Relaxed structures from a DFT study of Ru5Si3 (Pbam)

They can include metastable forms and reference structures, such as a clean host or a free molecule. Learned potentials proposed many of the starting structures, and made any amorphous part.

A crystal (Ru5Si3), relaxed in rev-vdW-DF2:
{"group": "Pbam", "cell": {"a": 5.269, "b": 9.836, "c": 4.027}, "sites": [["Ru", "2c", 0, 0.5, 0], ["Ru", "4g", 0.1578, 0.7735, 0], ["Ru", "4h", 0.1661, 0.1088, 0.5], ["Si", "2a", 0, 0, 0], ["Si", "4h", 0.127, 0.3612, 0.5]]}
